Relaxed crystal structures

Sc6Hf30N24F (P1), no spin, relaxed in r2SCAN:
{"group": "P1", "cell": {"a": 8.411, "b": 9.638, "c": 12.913, "alpha": 90.03, "beta": 101.18, "gamma": 55.06}, "sites": [["Sc", "1a", 0, 0, 0], ["Sc", "1a", -0.0027, 0.3336, 0.0014], ["Sc", "1a", -0.0025, 0.6668, 0.0019], ["Sc", "1a", 0.0102, -0.0144, 0.5127], ["Sc", "1a", 0.0089, 0.337, 0.511], ["Sc", "1a", 0.008, 0.662, 0.5022], ["Hf", "1a", 0.0006, -0.0094, 0.2453], ["Hf", "1a", 0.0086, 0.3355, 0.2476], ["Hf", "1a", 0.0164, 0.6537, 0.254], ["Hf", "1a", 0.0036, -0.0024, 0.7535], ["Hf", "1a", 0.0016, 0.332, 0.7532], ["Hf", "1a", 0.003, 0.6642, 0.7515], ["Hf", "1a", 0.6774, -0.0028, 0.3378], ["Hf", "1a", 0.6349, 0.3476, 0.3322], ["Hf", "1a", 0.676, 0.6599, 0.34], ["Hf", "1a", 0.6632, 0.0006, 0.8414], ["Hf", "1a", 0.6629, 0.3347, 0.8423], ["Hf", "1a", 0.6606, 0.669, 0.8409], ["Hf", "1a", 0.3366, 0.3294, 0.1618], ["Hf", "1a", 0.3347, 0.6661, 0.1622], ["Hf", "1a", 0.3303, 0.9992, 0.1682], ["Hf", "1a", 0.347, 0.3269, 0.6646], ["Hf", "1a", 0.3489, 0.6573, 0.6646], ["Hf", "1a", 0.345, 0.9939, 0.6629], ["Hf", "1a", 0.6711, 0.6642, 0.0816], ["Hf", "1a", 0.6701, 1.0011, 0.0842], ["Hf", "1a", 0.6714, 0.3256, 0.0855], ["Hf", "1a", 0.6769, 0.6613, 0.5802], ["Hf", "1a", 0.6783, 0.9932, 0.5807], ["Hf", "1a", 0.6792, 0.3263, 0.5791], ["Hf", "1a", 0.3362, 0.3301, 0.4258], ["Hf", "1a", 0.3359, 0.6662, 0.424], ["Hf", "1a", 0.3535, -0.0094, 0.4208], ["Hf", "1a", 0.3252, 0.3366, 0.9221], ["Hf", "1a", 0.3278, 0.6685, 0.9244], ["Hf", "1a", 0.3279, 0.0022, 0.9262], ["N", "1a", 0.3311, 0.8346, 0.0433], ["N", "1a", 0.3317, 0.1661, 0.0429], ["N", "1a", 0.3302, 0.4999, 0.0413], ["N", "1a", 0.3373, 0.8339, 0.5398], ["N", "1a", 0.3388, 0.1611, 0.5413], ["N", "1a", 0.3408, 0.496, 0.5435], ["N", "1a", 0.6775, 0.1615, 0.4587], ["N", "1a", 0.6774, 0.493, 0.4596], ["N", "1a", 0.6802, 0.8258, 0.4613], ["N", "1a", 0.6665, 0.1656, 0.9641], ["N", "1a", 0.6656, 0.5005, 0.963], ["N", "1a", 0.6655, 0.8324, 0.9633], ["N", "1a", 1.0044, 0.4938, 0.3766], ["N", "1a", 1.0055, 0.8358, 0.3763], ["F", "1a", 0.991, 0.165, 0.3917], ["N", "1a", 0.9921, 0.5035, 0.8765], ["N", "1a", 0.9941, 0.835, 0.8761], ["N", "1a", 0.9943, 0.1688, 0.8756], ["N", "1a", 0.0039, 0.4975, 0.1278], ["N", "1a", 0.0042, 0.8318, 0.1284], ["N", "1a", 0.0004, 0.1651, 0.1279], ["N", "1a", 0.0116, 0.4939, 0.6295], ["N", "1a", 0.0132, 0.8253, 0.63], ["N", "1a", 0.0123, 0.1602, 0.6276], ["N", "1a", 0.6757, 0.1612, 0.2122]]}

Sc6Hf30N24H (P1), no spin, relaxed in r2SCAN:
{"group": "P1", "cell": {"a": 8.387, "b": 9.64, "c": 12.929, "alpha": 89.87, "beta": 101.16, "gamma": 54.94}, "sites": [["Sc", "1a", 0, 0, 0], ["Sc", "1a", -0.0027, 0.3335, 0.0017], ["Sc", "1a", -0.0029, 0.6671, 0.001], ["Sc", "1a", 0.0105, -0.0097, 0.5079], ["Sc", "1a", 0.0087, 0.3356, 0.507], ["Sc", "1a", 0.0087, 0.6632, 0.5011], ["Hf", "1a", 0.0005, -0.0029, 0.249], ["Hf", "1a", 0.0095, 0.3283, 0.2526], ["Hf", "1a", 0.0114, 0.6562, 0.2529], ["Hf", "1a", 0.0035, -0.0015, 0.7515], ["Hf", "1a", 0.0017, 0.3324, 0.7516], ["Hf", "1a", 0.0033, 0.6649, 0.7507], ["Hf", "1a", 0.6762, -0.0011, 0.3373], ["Hf", "1a", 0.6558, 0.3386, 0.333], ["Hf", "1a", 0.6749, 0.6628, 0.3395], ["Hf", "1a", 0.6626, 0.0013, 0.8415], ["Hf", "1a", 0.6612, 0.336, 0.8416], ["Hf", "1a", 0.6604, 0.6693, 0.8405], ["Hf", "1a", 0.3358, 0.3301, 0.1622], ["Hf", "1a", 0.3349, 0.6659, 0.162], ["Hf", "1a", 0.3305, 0.9983, 0.166], ["Hf", "1a", 0.3483, 0.3266, 0.6638], ["Hf", "1a", 0.3495, 0.6585, 0.6631], ["Hf", "1a", 0.3447, 0.995, 0.6611], ["Hf", "1a", 0.6732, 0.6622, 0.081], ["Hf", "1a", 0.6723, 1.0004, 0.0845], ["Hf", "1a", 0.6741, 0.3242, 0.0851], ["Hf", "1a", 0.6787, 0.6617, 0.5787], ["Hf", "1a", 0.6803, 0.9934, 0.579], ["Hf", "1a", 0.6822, 0.326, 0.5766], ["Hf", "1a", 0.3359, 0.3308, 0.4247], ["Hf", "1a", 0.3362, 0.6676, 0.4226], ["Hf", "1a", 0.3436, -0.0021, 0.4194], ["Hf", "1a", 0.3247, 0.3372, 0.9223], ["Hf", "1a", 0.3273, 0.6685, 0.924], ["Hf", "1a", 0.3276, 0.0023, 0.9253], ["N", "1a", 0.3323, 0.8335, 0.0432], ["N", "1a", 0.3323, 0.1659, 0.0433], ["N", "1a", 0.331, 0.4995, 0.0424], ["N", "1a", 0.3409, 0.8311, 0.5403], ["N", "1a", 0.3435, 0.1623, 0.5429], ["N", "1a", 0.3431, 0.496, 0.5418], ["N", "1a", 0.6757, 0.162, 0.4581], ["N", "1a", 0.6749, 0.4971, 0.4586], ["N", "1a", 0.6777, 0.8282, 0.4598], ["N", "1a", 0.6662, 0.166, 0.9638], ["N", "1a", 0.6655, 0.5002, 0.9624], ["N", "1a", 0.6652, 0.833, 0.9628], ["N", "1a", 1.004, 0.4987, 0.376], ["N", "1a", 1.0055, 0.8334, 0.3752], ["H", "1a", 0.9969, 0.165, 0.3758], ["N", "1a", 0.9919, 0.5041, 0.8758], ["N", "1a", 0.9935, 0.8356, 0.8754], ["N", "1a", 0.9934, 0.1696, 0.8747], ["N", "1a", 0.004, 0.4971, 0.1275], ["N", "1a", 0.0056, 0.8311, 0.1285], ["N", "1a", 0.0026, 0.1636, 0.1246], ["N", "1a", 0.0142, 0.4938, 0.6282], ["N", "1a", 0.0152, 0.8254, 0.6283], ["N", "1a", 0.0136, 0.1606, 0.6292], ["N", "1a", 0.6722, 0.1615, 0.2101]]}

ScHf5N4 (C2/m), relaxed in LDA:
{"group": "C2/m", "cell": {"a": 13.494, "b": 3.181, "c": 6.381, "beta": 104.15}, "sites": [["Sc", "2a", 0, 0, 0], ["Hf", "2c", 0, 0, 0.5], ["Hf", "4i", 0.3306, 0, 0.679], ["Hf", "4i", 0.3374, 0, 0.1555], ["N", "4i", 0.1673, 0, 0.0833], ["N", "4i", 0.4959, 0, 0.7465]]}
